Relaxed crystal structures

Ba4U2Sb3S3 (P-6m2), relaxed in r2SCAN:
{"group": "P-6m2", "cell": {"a": 4.54, "c": 23.179}, "sites": [["Sb", "1a", 0, 0, 0], ["U", "2h", "1/3", "2/3", 0.0835], ["Sb", "2i", "2/3", "1/3", 0.1564], ["Ba", "2g", 0, 0, 0.2571], ["S", "2h", "1/3", "2/3", 0.3367], ["Ba", "2i", "2/3", "1/3", 0.4171], ["S", "1b", 0, 0, 0.5]]}
